Relaxed surfaces of Ag6TeO12 (R-3)

Miller indices refer to the conventional cell with roughly a = 9.1 Å, c = 10.2 Å. A slab's termination, or an adsorbate's site, needn't be the most stable one. Unless it was free, the lattice is the bulk crystal's, which may come from another functional.

A (0001) slab (24 Ag, 48 O and 4 Te atoms), relaxed in r2SCAN:
76
Lattice="9.1781 0 0 4.589 7.9484 0 0 0 26.2097" pbc="T T F"
O 9.435 1.581 7.072
O 5.829 6.936 7.072
O 12.27 7.381 7.072
O 5.291 1.062 7.732
O 2.863 2.836 7.732
O 5.613 4.051 7.732
Ag 10.064 3.314 7.865
Ag 7.016 5.524 7.865
Ag 10.454 7.059 7.865
Te 0 0 8.146
Ag 3.32 0.908 8.312
Ag 6.732 2.421 8.312
O 8.167 3.856 8.299
Ag 3.716 4.619 8.312
O 10.933 5.144 8.299
O 8.434 6.896 8.299
O 1.529 0.554 9.265
O 7.934 1.047 9.265
O 4.304 6.347 9.265
O 10.034 3.91 10.457
O 7.547 5.252 10.457
O 9.953 6.735 10.457
O 3.62 1.084 11.014
O 6.429 2.593 11.014
O 3.718 4.271 11.014
Ag 5.472 0.555 11.501
Ag 8.305 2.057 11.476
Ag 2.333 2.932 11.501
Ag 5.962 4.462 11.501
Te 9.178 5.299 11.506
Ag 12.423 6.164 11.476
Ag 6.807 7.676 11.476
O 7.368 0.091 11.935
O 0.984 1.523 11.935
O 5.416 6.335 11.935
O 8.508 3.84 12.609
O 10.776 5.448 12.609
O 8.25 6.608 12.609
O 5.517 1.34 13.601
O 2.991 2.5 13.601
O 5.259 4.108 13.601
O 8.351 1.613 14.274
O 12.783 6.426 14.274
O 6.399 7.858 14.274
Ag 6.96 0.272 14.733
Ag 1.345 1.785 14.733
Te 4.589 2.649 14.703
Ag 7.805 3.487 14.709
Ag 11.434 5.016 14.709
Ag 5.462 5.892 14.733
Ag 8.295 7.394 14.709
O 10.049 3.677 15.196
O 7.338 5.355 15.196
O 10.147 6.865 15.196
O 3.814 1.214 15.753
O 6.22 2.696 15.753
O 3.733 4.039 15.753
O 9.463 1.602 16.945
O 5.834 6.901 16.945
O 12.238 7.394 16.945
O 5.333 1.052 17.911
O 2.834 2.804 17.911
Ag 10.051 3.329 17.898
O 5.6 4.092 17.911
Ag 7.035 5.528 17.898
Ag 10.447 7.04 17.898
Te 0 0 18.063
Ag 3.313 0.89 18.345
Ag 6.751 2.424 18.345
Ag 3.703 4.635 18.345
O 8.154 3.897 18.477
O 10.904 5.113 18.477
O 8.477 6.887 18.477
O 1.497 0.568 19.138
O 7.938 1.013 19.138
O 4.332 6.368 19.138

A (2-1-13) slab (24 Ag, 48 O and 4 Te atoms), relaxed in r2SCAN with the first 29 atoms held:
76
Lattice="6.1914 0 0 -0.6114 14.3678 0 0 0 24.5847" pbc="T T F"
Ag 5.125 13.509 10.546
Ag 0.201 9.858 10.837
O 5.011 6.782 11.238
O 3.271 13.177 11.209
O 5.638 1.087 11.326
Ag 0.912 6.619 11.265
O 4.314 3.496 11.441
Ag 2.222 3.659 11.414
O 3.688 9.191 11.353
O 5.443 11.469 11.47
Ag 2.933 0.42 11.842
Ag 3.589 11.137 12.133
O 2.014 2.05 12.54
O 0.747 5.022 12.452
O -0.14 8.857 12.649
O 2.663 6.995 12.656
Te 4.357 7.926 12.653
O 0.508 13.801 12.765
O 1.776 10.83 12.853
Ag 5.125 4.715 13.173
Ag 0.201 1.064 13.463
O 3.271 4.382 13.835
Ag 0.3 12.193 13.891
O 4.4 12.355 13.864
O 3.688 0.397 13.98
O 5.026 6.661 13.952
Ag 1.611 9.232 14.04
O 5.443 2.675 14.096
O 3.703 9.07 14.067
O 5.163 11.841 5.804
O 2.269 5.415 7.04
O 3.022 10.015 7.032
O 2.168 6.702 7.082
Te 4.575 11.008 7.257
O 1.858 2.632 7.53
O 2.41 14.3 7.901
O 5.75 9.819 8.018
O 3.093 7.294 8.067
Ag 5.673 7.72 8.193
Ag 1.329 0.914 8.286
Ag 1.08 4.25 8.353
O 5.569 1.281 8.559
Ag 2.338 9.092 8.737
O 4.073 12.087 8.688
O 4.28 3.681 8.752
O -0.048 5.839 8.913
Ag 2.106 12.617 8.871
O 0.338 13.479 9.094
Ag 4.352 5.453 9.706
O 1.716 10.781 9.676
Te 4.958 2.349 9.988
O 1.019 8.206 10.025
O 3.246 1.454 10.103
O 0.46 3.283 10.076
O 2.454 5.264 10.289
Ag 2.267 5.968 14.42
Ag 3.476 2.44 14.576
Te 3.779 13.539 15.266
O 6.078 0.051 15.354
O 1.638 7.678 15.356
O 1.9 12.798 15.356
O 1.731 2.236 15.483
O 0.435 10.638 15.541
Ag 0.29 3.593 15.685
O 4.823 4.659 16.213
O 1.512 5.192 16.174
Ag 1.744 0.28 16.269
Ag 3.454 7.768 16.397
Ag 2.256 11.154 16.402
Ag 0.221 6.746 16.5
Ag 4.969 10.185 16.584
O 4.128 12.098 16.612
O 3.766 0.31 16.669
O 5.331 8.283 17.139
O 5.082 5.427 17.262
O 3.117 9.656 17.375
